Relaxed structures from a DFT study of interstitial H near the interface of Al2O3 on As-terminated In0.5Ga0.5As(001)

They can include metastable forms and reference structures, such as a clean host or a free molecule. Learned potentials proposed many of the starting structures, and made any amorphous part.

A periodic cell (Al116As112Ga48H9In48O162, charge +1), relaxed in HSE06:
495
Lattice="11.849 11.7451 0 -11.849 11.7451 0 -0.5169 -0.4714 31.2563" pbc="T T T"
As 4.243 4.743 0.241
As 0.932 12.482 0.209
As -3.896 13.795 0.239
As 7.937 13.805 0.244
As 4.145 16.461 0.198
As -1.198 4.806 0.336
As 0.667 6.489 0.328
As -3.735 7.76 0.298
As -10.948 12.427 0.258
As -3.734 19.471 0.271
As -1.198 16.574 0.387
H 5.249 17.492 0.383
H 5.357 5.752 0.473
As 0.667 18.241 0.497
As -8.416 9.315 0.647
As 3.447 9.334 0.607
As 9.601 9.678 0.644
As -2.221 9.692 0.656
In -0.047 2.755 1.553
In -6.09 8.729 1.583
In 5.771 8.711 1.553
Ga -9.196 11.453 1.631
Ga 2.646 11.455 1.603
In -0.049 14.497 1.56
In -6.126 14.699 1.703
In 5.715 14.681 1.679
Ga 2.611 5.737 1.825
Ga -2.813 5.895 1.846
In -0.104 8.54 1.823
Ga -3.313 11.743 1.758
Ga 8.529 11.735 1.76
Ga 2.627 17.458 1.904
Ga -2.843 17.663 1.866
In -0.154 20.349 1.888
As -7.726 13.048 3.013
As 4.109 13.048 3.005
As -4.463 4.398 3.102
As -1.755 13.132 3.114
As 10.09 13.133 3.106
As -4.451 16.139 3.128
As 4.168 7.192 3.165
As -4.598 10.17 3.206
As 7.239 10.163 3.2
As 4.186 18.926 3.196
As 1.427 4.131 3.254
As 1.38 10.106 3.279
As 1.417 15.852 3.29
As 1.392 21.859 3.318
As -1.689 7.278 3.479
As -1.708 19.023 3.511
In -6.19 11.663 4.645
In 5.656 11.664 4.636
Ga -3.146 14.569 4.605
Ga 8.694 14.569 4.589
In 5.711 5.723 4.672
Ga 2.804 8.639 4.678
In -0.255 11.602 4.656
In 11.589 11.618 4.667
Ga -9.002 14.479 4.664
Ga 2.849 14.461 4.685
In 5.729 17.454 4.691
Ga 2.804 20.371 4.701
In -0.119 5.638 4.753
Ga -3.183 8.737 4.756
Ga 8.647 8.746 4.769
In -0.126 17.384 4.77
As -7.716 10.155 6.147
As 4.128 10.159 6.14
As -10.426 13.039 6.117
As 1.419 13.021 6.123
As -4.526 13.096 6.088
As 7.319 13.097 6.081
As -1.813 4.237 6.153
As 4.175 4.212 6.154
As -4.554 7.218 6.157
As 1.45 7.175 6.165
As -1.804 10.178 6.198
As 10.04 10.184 6.201
As 4.178 15.949 6.163
As -1.811 15.979 6.171
As 1.447 18.913 6.181
As -4.57 18.963 6.159
In -0.168 2.778 7.589
Ga 2.796 5.701 7.61
Ga -3.165 5.751 7.613
In -6.122 8.699 7.637
In -0.179 8.654 7.61
In 5.718 8.703 7.637
Ga -9.084 11.592 7.635
Ga -3.175 11.65 7.615
Ga 2.765 11.585 7.641
Ga 8.671 11.656 7.615
In -6.084 14.521 7.641
In -0.164 14.515 7.597
In 5.768 14.515 7.647
Ga 2.799 17.44 7.619
Ga -3.174 17.498 7.615
In -0.184 20.404 7.614
As -4.519 4.287 9.1
As 1.406 4.261 9.072
As -1.798 7.211 9.092
As 4.136 7.185 9.071
As -10.443 10.123 9.102
As 1.404 10.117 9.106
As -4.517 10.172 9.093
As 7.328 10.175 9.09
As -7.699 13.06 9.104
As -1.78 13.08 9.074
As 4.15 13.056 9.109
As 10.069 13.086 9.069
As -4.524 16.031 9.102
As 1.408 16.001 9.079
As 4.142 18.93 9.071
As -1.802 18.957 9.092
In -0.194 -0.131 10.546
Ga -3.122 2.822 10.532
Ga 2.78 2.808 10.546
In -0.22 5.705 10.543
Ga -3.126 14.564 10.533
In -0.221 17.452 10.543
In 5.701 5.739 10.574
Ga 2.77 8.618 10.556
Ga -3.154 8.709 10.572
Ga 8.693 8.712 10.569
In -6.095 11.611 10.6
In -0.194 11.61 10.551
In 5.755 11.61 10.603
Ga 2.783 14.551 10.552
In 5.707 17.483 10.575
Ga 2.773 20.368 10.552
As -4.549 7.225 12.016
As 1.363 7.162 12.014
As -7.668 10.062 12.002
As 4.182 10.059 12.001
As 10.081 10.174 12.05
As -10.469 13.125 11.997
As -4.488 13.144 12.025
As 1.381 13.122 12
As 7.366 13.146 12.022
As 1.365 18.911 12.011
As -4.552 18.972 12.011
As -1.767 4.219 12.056
As 4.126 4.255 12.066
As -1.769 10.17 12.055
As -1.768 15.962 12.053
As 4.132 16 12.068
Ga -9.059 11.598 13.322
Ga 2.794 11.594 13.322
Ga -3.192 5.716 13.417
Ga -3.194 17.462 13.41
Ga 2.674 5.678 13.507
In -0.185 8.656 13.507
Ga -3.091 11.729 13.496
Ga 8.761 11.731 13.493
In -6.06 14.586 13.549
Ga 2.678 17.425 13.503
In -0.181 20.409 13.503
In -0.162 2.796 13.601
In -6.1 8.646 13.594
In 5.75 8.646 13.593
In -0.164 14.54 13.602
In 5.799 14.588 13.55
As 1.425 10.245 14.83
As -10.425 10.253 14.836
As -7.712 13.008 14.81
As 4.15 13.004 14.802
As -1.875 7.151 14.88
As -4.447 10.269 14.9
As 7.405 10.271 14.895
As -1.871 18.898 14.867
As 4.011 7.137 14.951
As 4.012 18.882 14.954
As -1.708 1.345 15.148
As -4.537 4.419 15.063
As -1.713 13.09 15.148
As 1.39 15.991 15.147
As -4.542 16.164 15.053
As 1.384 4.248 15.154
Ga -3.066 8.785 16.319
Ga 8.789 8.785 16.306
Ga -9.005 8.872 16.305
Ga 2.848 8.872 16.303
In -6.226 11.55 16.371
In 5.632 11.551 16.373
Ga -9.074 14.28 16.434
Ga 2.787 14.276 16.423
Ga -3.14 2.934 16.463
In -0.325 5.796 16.49
Ga -3.146 14.685 16.459
In -0.318 17.545 16.474
In 5.521 5.728 16.571
In -11.935 11.523 16.625
In -0.084 11.52 16.614
In 5.519 17.472 16.578
As -5.278 7.985 17.517
As 0.736 7.993 17.506
As 6.58 7.984 17.504
As 0.733 19.738 17.507
H -3.428 12.091 17.738
H 8.445 12.076 17.733
As -9.734 12.339 17.816
As 2.131 12.322 17.783
As -4.536 13.127 17.755
As 7.336 13.111 17.763
As -7.277 15.266 17.777
As 4.58 15.257 17.775
As -1.207 9.477 17.926
As -7.159 9.612 17.884
As 4.698 9.607 17.879
As -1.212 21.22 17.921
As -1.853 16.268 18.24
As -1.845 4.522 18.277
H 1.051 7.685 18.956
H 1.044 19.433 18.958
Al 3.009 15.721 19.434
Al 3.013 3.967 19.451
O -2.254 11.528 19.74
O 1.409 16.428 19.748
O 1.421 4.683 19.795
O -4.969 5.91 19.832
O 9.621 11.535 19.76
O -4.944 17.647 19.81
Al -0.166 3.791 19.927
Al -4.939 7.858 19.907
Al 6.947 7.86 19.886
O -0.011 13.727 19.95
Al -0.166 15.513 19.856
O 0.005 2.006 20.03
Al -3.216 5.723 19.978
Al -3.192 17.469 19.967
Al -10.281 12.823 20.111
Al 1.565 12.824 20.063
O -4.911 9.629 20.194
O 6.964 9.632 20.182
Al -4.393 13.508 20.175
Al 7.487 13.503 20.182
O -7.353 12.122 20.338
O 4.536 12.127 20.303
O -3.086 7.498 20.411
O -3.06 19.245 20.396
Al -1.436 1.076 20.527
O -2.7 2.362 20.543
Al -3.53 10.694 20.504
Al 8.347 10.692 20.517
Al -1.456 12.823 20.486
O -2.728 14.101 20.522
O 3.836 5.174 20.582
Al -6.242 10.834 20.594
Al 5.639 10.844 20.584
O 3.823 16.928 20.559
Al 4.52 13.745 20.722
O -9.107 14.281 20.713
O 2.748 14.269 20.665
O -5.753 14.561 20.718
O 6.128 14.56 20.703
Al -7.347 13.734 20.771
Al 5.505 5.749 20.855
Al -6.372 5.761 20.878
O -4.741 11.931 20.924
O 7.136 11.929 20.939
Al 2.153 5.852 21.049
Al 2.132 17.605 21.036
O -6.396 7.525 21.089
O 5.49 7.517 21.062
O 2.667 7.562 21.331
O -10.72 11.658 21.32
O 1.124 11.657 21.267
O 2.633 19.283 21.402
O -3.106 4.975 21.614
O 0.413 6.402 21.624
Al -2.018 8.271 21.648
O -0.693 15.61 21.593
O -3.093 16.725 21.602
O 0.391 18.148 21.593
O -0.68 3.921 21.672
Al -2 20.012 21.656
O -0.313 8.919 21.803
O -2.719 9.899 21.868
O 9.141 9.895 21.885
O -0.304 20.652 21.851
Al -2.509 3.345 22.035
Al -7.707 8.333 22
Al 4.194 8.336 21.952
O -7.12 10.049 22.004
O 4.748 10.057 21.993
Al -2.516 15.087 22.013
Al 1.12 7.924 22.245
O -1.347 0.764 22.306
Al 0.604 10.456 22.35
O -1.348 12.511 22.269
O -5.603 5.143 22.41
Al -11.203 10.413 22.384
O -5.595 16.893 22.4
Al 1.083 19.609 22.384
O -7.427 14.422 22.521
O 4.434 14.414 22.478
Al -5.664 15.095 22.465
Al 6.192 15.084 22.452
O 1.995 16.523 22.488
O 2.03 4.828 22.566
Al 0.198 16.745 22.619
Al 2.72 3.221 22.712
Al 0.216 5.04 22.729
O -4.054 14.32 22.653
O 7.806 14.313 22.664
Al 2.723 14.949 22.676
Al -3.924 5.922 22.915
Al -3.913 17.661 22.912
O -2.533 7.171 22.985
O -9.921 9.406 23.038
O 1.877 9.441 23.012
O -2.559 18.928 22.98
Al -2.127 10.886 23.205
Al 9.735 10.866 23.233
Al -0.421 1.869 23.342
O 1.241 2.495 23.325
Al -0.428 13.638 23.301
O 1.255 14.19 23.276
Al -7.062 10.985 23.565
Al 4.808 10.998 23.56
O -1.755 2.997 23.699
O -7.74 7.733 23.706
O 4.131 7.757 23.669
O -5.957 12.499 23.732
O -1.751 14.77 23.67
O -0.459 10.753 23.812
O 5.899 12.499 23.751
O -0.442 22.488 23.837
H 2.028 6.442 23.904
O 1.475 7.23 23.903
O -3.389 11.785 24.005
O 8.466 11.773 24.03
Al -4.381 13.244 24.01
Al 7.474 13.236 24.024
O -8.317 12.261 24.119
O 3.545 12.27 24.097
O 1.245 19.039 24.077
O -4.743 7.089 24.206
O 7.104 7.083 24.218
O -5.735 14.91 24.317
O 6.12 14.901 24.306
O -0.398 16.925 24.304
O -3.54 4.884 24.397
O -5.725 10.021 24.365
O 6.118 10.007 24.369
Al -7.205 13.679 24.424
Al 4.637 13.702 24.413
O -3.533 16.623 24.383
O -0.357 5.103 24.488
Al 2.609 8.64 24.484
O 9.049 9.448 24.531
O -2.798 9.463 24.501
O 3.216 3.296 24.641
Al -3.018 7.74 24.604
Al -9.267 8.562 24.553
O 3.234 15.055 24.586
Al -3.026 19.471 24.615
Al 5.415 7.215 24.749
Al -6.444 7.197 24.759
O -8.082 9.969 24.843
O 3.758 9.991 24.841
Al -1.948 4.253 24.921
Al -4.143 10.457 24.935
Al -1.885 16.061 24.895
O 0.024 1.407 25.009
Al 7.701 10.445 24.954
O -0.019 13.184 24.975
Al -5.184 4.633 25.091
Al -5.158 16.383 25.102
Al 1.579 2.365 25.207
O 5.128 5.508 25.242
Al 1.544 14.168 25.17
O 5.119 17.241 25.242
Al 0.831 17.82 25.308
Al -11.966 11.471 25.411
Al -0.125 11.51 25.372
Al -8.822 11.433 25.675
Al 3.022 11.482 25.654
Al 3.675 4.596 25.822
O -3.937 13.425 25.795
O 7.896 13.42 25.821
Al 3.604 16.367 25.781
Al 0.727 5.338 25.934
O 2.433 5.812 25.879
O 1.349 10.774 25.918
O 2.492 17.657 25.922
O -2.267 18.71 25.942
O -2.25 7.071 25.977
Al -6.534 9.84 25.978
Al 5.314 9.854 25.995
O -10.489 10.745 25.955
O 2.077 8.422 26.174
O -6.875 13.656 26.239
O 4.94 13.724 26.243
O 0.998 15.458 26.209
O -6.509 8.085 26.303
O 5.275 8.087 26.295
O -9.368 13.039 26.289
O 2.46 13.075 26.254
O 2.234 20.18 26.309
O 0.976 3.619 26.384
O -1.987 15.225 26.447
O -2.006 3.456 26.487
O -1.497 11.834 26.484
O 10.353 11.818 26.508
Al -2.343 1.669 26.647
O -4.717 10.223 26.578
O 7.092 10.237 26.589
Al -2.317 13.446 26.592
O -5.047 15.834 26.746
O 6.805 15.854 26.741
Al -5.281 14.068 26.754
Al 6.546 14.088 26.763
O -7.433 11.083 26.888
O 4.401 11.118 26.868
O 0.308 18.443 26.889
Al -1.249 19.273 27.227
O -0.711 20.978 27.244
O 0.454 6.418 27.33
O -0.738 9.289 27.332
Al 1.103 9.585 27.305
Al 1.135 21.275 27.341
O 3.602 3.792 27.419
Al 2.213 7.088 27.354
Al -1.758 7.837 27.447
O 3.515 15.614 27.424
Al -8.287 13.722 27.528
Al 3.501 13.803 27.511
Al 2.15 18.716 27.459
Al 1.116 15.416 27.949
Al -6.65 7.606 28.031
Al 5.187 7.588 28.034
Al 10.626 10.798 27.992
Al -1.177 10.918 28.008
Al 1.096 3.459 28.21
O 3.783 6.486 28.175
Al -4.122 10.013 28.228
O 3.843 18.259 28.234
Al -5.122 4.857 28.332
O -3.331 8.43 28.276
Al 7.675 10.003 28.255
Al -2.145 15.461 28.314
Al -5.094 16.574 28.349
O -2.478 1.917 28.412
Al -2.193 3.691 28.405
O -5.241 6.607 28.431
O 6.556 6.556 28.419
O 8.371 8.446 28.378
O -11.38 11.054 28.404
O 0.517 11.159 28.358
O -4.928 13.733 28.41
O -2.448 13.679 28.367
O 6.9 13.779 28.425
O 1.866 8.513 28.554
Al 4.76 11.264 28.626
O 1.87 13.894 28.596
O 1.785 20.16 28.648
O 1.894 1.967 28.654
O -0.516 4.085 28.662
O -2.779 11.107 28.706
O 9.037 11.1 28.696
Al -7.079 11.164 28.655
O -0.48 15.851 28.666
O -3.387 16.659 28.748
O 1.692 17.039 28.686
O -3.443 4.882 28.808
O -1.607 6.737 28.84
O -7.13 9.128 28.787
O 4.72 9.137 28.753
O -1.504 18.496 28.821
O 1.795 4.918 28.931
O -7.352 13.03 28.9
O 4.463 13.112 28.871
Al 3.614 4.818 28.971
O -5.276 11.112 29.007
O 6.543 11.179 28.994
Al 3.607 16.63 28.965
Al -0.011 5.801 29.061
Al -3.409 18.595 29.106
Al -3.446 6.793 29.203
O -8.842 10.981 29.213
O 3.025 11.072 29.21
Al -3.827 12.545 29.212
Al 7.978 12.534 29.213
O -6.403 15.797 29.215
O 5.407 15.854 29.201
Al -0.08 17.475 29.348
Al -10.281 12.082 29.407
Al 1.594 12.231 29.357
Al -8.777 9.221 29.593
Al 3.099 9.308 29.569
Al -6.149 14.06 29.7
Al 5.669 14.117 29.699
H -2.362 9.455 30.473
H -2.354 21.167 30.47

A periodic cell (Al116As112Ga48H9In48O162, charge -1), relaxed in HSE06:
495
Lattice="11.849 11.7451 0 -11.849 11.7451 0 -0.5169 -0.4714 31.2563" pbc="T T T"
As 4.168 4.741 0.185
As -10.906 12.48 0.225
As 0.932 12.483 0.234
As -3.9 13.847 0.184
As 7.941 13.802 0.234
As 4.167 16.479 0.209
As -3.728 7.735 0.281
As -3.717 19.487 0.274
As -1.199 4.84 0.397
H 5.26 5.785 0.364
As -1.185 16.604 0.4
H 5.269 17.513 0.389
As 0.664 6.507 0.473
As 0.69 18.259 0.502
As -8.371 9.372 0.629
As 3.461 9.362 0.642
As -2.244 9.694 0.637
As 9.614 9.694 0.648
In -6.049 8.733 1.548
In 5.798 8.729 1.54
In -0.037 2.761 1.553
Ga -9.169 11.495 1.608
Ga 2.666 11.491 1.614
In -0.038 14.517 1.554
In -6.099 14.711 1.634
Ga -3.316 11.769 1.718
In 5.734 14.703 1.665
Ga 8.534 11.75 1.752
Ga 2.632 5.734 1.878
Ga -2.836 5.933 1.876
In -0.144 8.613 1.871
Ga 2.644 17.476 1.907
Ga -2.83 17.687 1.878
In -0.132 20.368 1.881
As -7.705 13.088 2.998
As 4.131 13.075 3.013
As -4.46 4.41 3.119
As 10.096 13.143 3.108
As -1.761 13.152 3.097
As -4.459 16.162 3.11
As 4.193 7.207 3.17
As -4.59 10.194 3.193
As 7.251 10.177 3.204
As 4.201 18.958 3.183
As 1.43 4.127 3.278
As 1.396 10.139 3.297
As 1.429 15.868 3.291
As 1.412 21.893 3.3
As -1.695 7.3 3.512
As -1.689 19.051 3.515
In -6.18 11.683 4.63
In 5.666 11.676 4.638
Ga -3.151 14.585 4.588
Ga 8.702 14.579 4.593
In 5.724 5.733 4.68
Ga 2.81 8.647 4.679
In -0.26 11.63 4.653
In 11.601 11.629 4.663
Ga -8.983 14.486 4.674
Ga 2.859 14.479 4.686
In 5.726 17.478 4.689
Ga 2.815 20.398 4.688
In -0.114 5.652 4.762
Ga -3.191 8.769 4.765
Ga 8.66 8.763 4.772
In -0.115 17.4 4.768
As -7.705 10.176 6.142
As 4.137 10.167 6.14
As -10.415 13.047 6.121
As 1.425 13.038 6.123
As -4.521 13.112 6.085
As 7.328 13.107 6.087
As -1.806 4.246 6.16
As 4.187 4.224 6.163
As -4.553 7.235 6.163
As 1.459 7.186 6.171
As -1.799 10.2 6.202
As 10.053 10.199 6.204
As -1.809 15.991 6.16
As 4.185 15.967 6.166
As 1.46 18.933 6.175
As -4.557 18.975 6.161
In -0.158 2.787 7.594
Ga 2.806 5.711 7.617
Ga -3.16 5.763 7.615
In -6.12 8.716 7.641
In -0.174 8.669 7.609
In 5.726 8.712 7.639
Ga -9.075 11.602 7.64
Ga 2.769 11.594 7.638
Ga -3.169 11.668 7.619
Ga 8.681 11.665 7.621
In -6.074 14.531 7.648
In -0.163 14.529 7.594
In 5.774 14.528 7.648
Ga -3.165 17.507 7.616
Ga 2.804 17.455 7.62
In -0.174 20.414 7.615
As -4.512 4.295 9.102
As 1.416 4.27 9.076
As -1.788 7.22 9.092
As 4.148 7.193 9.075
As -10.435 10.132 9.105
As 1.412 10.126 9.107
As -4.509 10.185 9.095
As 7.337 10.181 9.092
As -7.69 13.07 9.11
As -1.772 13.094 9.077
As 4.156 13.062 9.105
As 10.08 13.094 9.074
As -4.514 16.041 9.107
As 1.412 16.012 9.076
As 4.147 18.941 9.074
As -1.793 18.965 9.092
Ga -3.118 2.826 10.537
Ga -3.118 14.574 10.543
Ga 2.785 14.554 10.549
In -0.217 17.456 10.548
In -0.186 -0.125 10.555
Ga 2.789 2.82 10.556
In -0.209 5.716 10.55
In 5.712 5.747 10.585
Ga 2.78 8.627 10.56
Ga -3.144 8.716 10.575
Ga 8.699 8.714 10.577
In -6.084 11.624 10.607
In -0.188 11.616 10.554
In 5.761 11.616 10.605
In 5.712 17.491 10.578
Ga 2.776 20.373 10.558
As -4.541 7.233 12.017
As 1.379 7.169 12.02
As -7.655 10.066 11.996
As 4.193 10.062 12.003
As -10.46 13.133 12.001
As 1.387 13.125 12.003
As 7.373 13.145 12.025
As -4.479 13.154 12.033
As 1.366 18.917 12.012
As -4.539 18.973 12.022
As -1.761 4.226 12.052
As 4.138 4.263 12.076
As -1.758 10.172 12.058
As 10.086 10.177 12.052
As -1.762 15.971 12.061
As 4.137 16 12.06
Ga -9.043 11.602 13.32
Ga 2.801 11.593 13.327
Ga -3.188 5.717 13.421
Ga -3.186 17.463 13.439
Ga 2.694 5.69 13.526
In -0.171 8.66 13.517
Ga -3.084 11.729 13.502
Ga 8.762 11.724 13.508
Ga 2.682 17.424 13.496
In -0.188 20.406 13.515
In -0.163 2.802 13.605
In -6.091 8.655 13.599
In 5.762 8.652 13.606
In -0.163 14.54 13.608
In -6.045 14.599 13.57
In 5.798 14.584 13.552
As 1.446 10.239 14.842
As -10.413 10.251 14.814
As -7.694 13.007 14.806
As 4.155 12.998 14.805
As -1.866 7.15 14.879
As -4.445 10.277 14.909
As 7.415 10.26 14.913
As -1.877 18.912 14.891
As 4.019 18.883 14.936
As 4.041 7.143 14.971
As -1.709 1.351 15.147
As 1.387 4.254 15.148
As -4.538 4.416 15.055
As -1.713 13.085 15.148
As 1.394 15.998 15.138
As -4.534 16.167 15.08
Ga -3.062 8.783 16.319
Ga -9 8.868 16.291
Ga 2.881 8.877 16.333
Ga 8.758 8.768 16.375
In 5.633 11.537 16.381
In -6.213 11.567 16.399
Ga -9.051 14.294 16.425
Ga 2.791 14.284 16.419
Ga -3.147 2.937 16.476
In -0.321 5.793 16.499
Ga -3.134 14.677 16.487
In -0.319 17.538 16.479
In 5.565 5.78 16.626
In -11.92 11.52 16.603
In -0.078 11.519 16.612
In 5.514 17.47 16.569
As -5.271 7.973 17.513
As 0.75 7.989 17.512
As 0.747 19.737 17.491
As 6.637 7.98 17.673
H 8.439 12.071 17.733
H -3.425 12.085 17.763
As -9.716 12.336 17.781
As 2.13 12.33 17.779
As -4.528 13.127 17.796
As 7.327 13.102 17.759
As -7.282 15.299 17.765
As 4.582 15.266 17.757
As -1.198 9.474 17.92
As -7.158 9.597 17.866
As 4.743 9.601 17.912
As -1.182 21.237 17.918
As -1.871 4.502 18.248
As -1.838 16.221 18.212
H 1.078 19.447 18.94
H 1.049 7.688 18.966
Al 2.971 3.925 19.44
Al 3.019 15.684 19.446
O -2.243 11.498 19.745
O 1.359 4.625 19.752
O -4.975 5.885 19.83
O 9.565 11.466 19.77
O 1.419 16.397 19.751
Al -0.202 3.701 19.868
Al -4.934 7.836 19.91
Al -0.158 15.482 19.861
Al -3.194 17.464 19.915
O -4.971 17.636 19.856
O -0.036 1.918 19.958
Al -3.223 5.692 19.986
O 0.001 13.695 19.976
Al -10.299 12.777 20.079
Al 1.571 12.782 20.08
Al 6.945 7.775 20.189
O -4.909 9.611 20.184
Al 7.452 13.442 20.188
Al -4.391 13.503 20.244
O 6.935 9.559 20.304
O -7.34 12.084 20.323
O 4.503 12.069 20.328
O -2.858 19.196 20.278
O -3.086 7.469 20.402
Al -1.471 1.006 20.523
O -2.737 2.299 20.531
Al -3.523 10.671 20.509
Al -1.453 12.796 20.501
O -2.707 14.082 20.519
O 3.755 5.116 20.571
Al 8.318 10.625 20.578
Al -6.224 10.816 20.62
Al 5.594 10.767 20.617
O 3.83 16.899 20.563
O -9.127 14.219 20.662
O 2.755 14.23 20.659
O -5.789 14.528 20.708
O 6.095 14.503 20.72
Al -7.371 13.692 20.775
Al 4.5 13.675 20.78
Al -6.37 5.737 20.886
Al 5.412 5.735 20.853
O 5.198 7.487 20.922
O -4.729 11.904 20.949
O 7.098 11.876 20.948
Al 2.071 5.806 21.041
Al 2.144 17.578 21.044
O -6.384 7.503 21.101
O -10.72 11.605 21.284
O 1.138 11.597 21.269
O 2.528 7.489 21.407
O 2.657 19.256 21.413
O -3.119 16.706 21.531
O -0.728 3.815 21.598
O -3.115 4.932 21.614
O 0.309 6.354 21.613
O -0.698 15.622 21.579
O 0.419 18.131 21.595
Al -2.032 8.238 21.663
Al -1.958 19.922 21.65
O -0.34 8.879 21.845
O -0.276 20.622 21.841
H 7.256 7.343 21.924
O 9.156 9.806 21.901
O -2.733 9.869 21.873
Al -2.53 3.285 22.021
Al -7.693 8.317 22.018
Al 4.041 8.297 21.978
O -7.104 10.033 22.02
O 4.679 10.007 22.015
Al -2.533 15.107 22.003
O -1.352 0.709 22.293
O -1.343 12.467 22.273
O -5.609 5.101 22.41
Al 1.017 7.817 22.397
Al 0.631 10.384 22.357
O -5.696 16.854 22.391
Al 1.105 19.591 22.391
Al 0.64 22.13 22.371
O 1.935 4.743 22.505
O -7.458 14.384 22.51
O 4.414 14.369 22.508
Al 6.179 15.042 22.47
Al -5.692 15.083 22.458
O 1.999 16.492 22.494
Al 0.141 4.953 22.638
O -4.077 14.282 22.588
Al 0.199 16.733 22.619
Al 2.688 3.186 22.724
O 7.786 14.252 22.668
Al 2.713 14.923 22.727
Al -3.979 17.773 22.735
Al -3.93 5.877 22.928
O -2.594 7.159 22.989
O -9.91 9.396 23.036
O 1.898 9.368 23.026
O -2.463 18.878 23.03
Al -2.122 10.853 23.208
Al -0.447 1.817 23.329
O 1.226 2.398 23.298
Al 9.717 10.719 23.287
Al -0.444 13.597 23.315
O 1.24 14.153 23.295
Al 4.76 10.94 23.574
Al -7.051 10.988 23.579
O -1.756 14.742 23.644
O -1.762 2.968 23.68
O -7.74 7.719 23.722
O 4.057 7.716 23.702
O -5.956 12.509 23.748
O -0.449 10.722 23.814
O 5.88 12.447 23.769
O -0.447 22.428 23.846
O 8.447 11.675 24.026
O -3.381 11.778 24.001
Al -4.373 13.248 23.988
Al 7.475 13.151 24.013
O 1.183 7.28 24.098
O 3.522 12.242 24.113
O -8.304 12.261 24.117
O 1.254 19.032 24.091
O -4.773 7.037 24.231
O -3.506 16.617 24.232
O -0.442 5.149 24.329
O -5.713 14.935 24.312
O 6.097 14.876 24.318
O -0.374 16.896 24.308
O -3.546 4.837 24.39
O 6.086 9.944 24.37
O -5.718 10.022 24.37
Al -7.214 13.71 24.415
Al 4.629 13.66 24.431
O -4.785 18.661 24.431
O -2.816 9.443 24.509
O 3.189 3.293 24.599
Al -3.069 7.724 24.617
Al 2.541 8.549 24.552
Al -9.261 8.566 24.557
O 9.015 9.345 24.564
O 3.218 15.026 24.606
Al -3.024 19.342 24.648
Al -6.463 7.168 24.79
Al 5.329 7.182 24.796
O -8.08 9.968 24.849
Al -1.915 16.075 24.836
Al -1.912 4.25 24.898
O 3.724 9.955 24.853
O -0.031 1.38 25.006
Al 7.669 10.356 24.959
Al -4.141 10.466 24.953
O -0.045 13.155 24.999
Al -5.153 16.544 24.978
Al -5.186 4.609 25.095
Al 1.52 2.381 25.192
O 5.033 5.477 25.228
Al 1.523 14.133 25.194
Al 0.78 6.063 25.331
O 5.106 17.209 25.264
Al 0.831 17.812 25.321
Al -11.972 11.446 25.405
Al -0.143 11.467 25.382
Al 2.998 11.441 25.666
Al -8.821 11.451 25.662
Al 3.564 4.61 25.783
O -3.938 13.447 25.764
O 7.898 13.377 25.798
Al 3.593 16.336 25.801
O 2.437 5.894 25.948
O -10.484 10.739 25.945
O 1.331 10.745 25.941
O 2.492 17.639 25.942
O -2.314 7.006 25.969
Al -6.529 9.845 25.985
Al 5.27 9.827 25.993
O -2.23 18.633 25.987
O 0.964 3.673 26.223
O -6.916 13.768 26.239
O 1.006 15.427 26.235
O -6.518 8.084 26.313
O 5.247 8.082 26.328
O 2.181 8.428 26.309
O -9.392 13.045 26.271
O 2.447 13.042 26.272
O 4.932 13.693 26.257
O 2.241 20.18 26.312
O -2.005 3.425 26.45
O -1.987 15.231 26.396
O -1.536 11.797 26.464
O 10.329 11.768 26.488
Al -2.313 13.441 26.546
Al -2.33 1.639 26.606
O -4.74 10.248 26.588
O 7.065 10.209 26.597
Al -5.286 14.197 26.647
Al 6.551 14.057 26.738
O 6.813 15.819 26.743
O -5.007 15.957 26.651
O 0.265 6.69 26.923
O -7.426 11.122 26.862
O 4.387 11.099 26.877
O 0.333 18.437 26.919
Al -1.282 7.554 27.243
O -0.727 9.251 27.271
Al 1.112 9.553 27.338
Al -1.23 19.264 27.253
O -0.69 20.971 27.265
Al 1.149 21.291 27.339
O 3.467 3.859 27.437
O 3.52 15.583 27.446
Al 2.125 6.98 27.468
Al -8.348 13.79 27.507
Al 3.496 13.764 27.525
Al 2.167 18.732 27.461
Al 1.109 3.653 27.96
Al -6.633 7.61 28.046
Al -1.238 10.839 27.972
Al 10.628 10.796 27.987
Al 1.108 15.389 27.971
Al 5.179 7.621 28.058
Al 7.683 9.997 28.248
Al -2.161 15.483 28.234
Al -2.164 3.687 28.3
Al -5.093 4.824 28.338
O 3.809 6.534 28.254
Al -4.175 10.038 28.258
O -2.472 13.705 28.316
O -4.951 13.831 28.324
Al -5.093 16.634 28.274
O 3.84 18.264 28.251
O -2.478 1.911 28.374
O -5.26 6.559 28.423
O 6.579 6.615 28.436
O -3.494 8.479 28.422
O 8.429 8.459 28.376
O -11.385 11.107 28.383
O 0.446 11.126 28.379
O 6.894 13.743 28.405
O 1.844 2.122 28.604
Al 4.741 11.201 28.639
Al -7.094 11.254 28.618
O 1.85 13.862 28.611
O -0.503 4.096 28.663
O 1.669 5.287 28.696
O 1.761 8.449 28.653
O -2.814 11.141 28.693
O 9.042 11.097 28.7
O -0.5 15.844 28.658
O -3.389 16.679 28.722
O 1.697 16.997 28.722
O 1.805 20.193 28.652
O -3.391 4.89 28.757
O -1.538 6.759 28.83
O -7.122 9.156 28.771
O 4.688 9.162 28.794
O -1.485 18.494 28.849
O -7.394 13.106 28.874
O 4.448 13.066 28.893
Al 3.609 4.892 28.951
O -5.308 11.22 28.98
O 6.542 11.154 29.003
Al 3.614 16.622 28.965
Al -3.432 6.857 29.098
Al -3.861 12.602 29.118
O -6.425 15.871 29.147
Al -3.397 18.602 29.096
O -8.856 11.048 29.171
O 2.964 11.036 29.186
Al 7.988 12.529 29.19
O 5.427 15.821 29.211
Al -0.102 5.731 29.31
Al -10.294 12.2 29.334
Al 1.542 12.197 29.344
Al -0.073 17.454 29.351
Al -8.761 9.286 29.57
Al 3.039 9.278 29.584
Al -6.159 14.133 29.615
Al 5.67 14.079 29.677
H -2.358 9.424 30.459
H -2.355 21.186 30.471
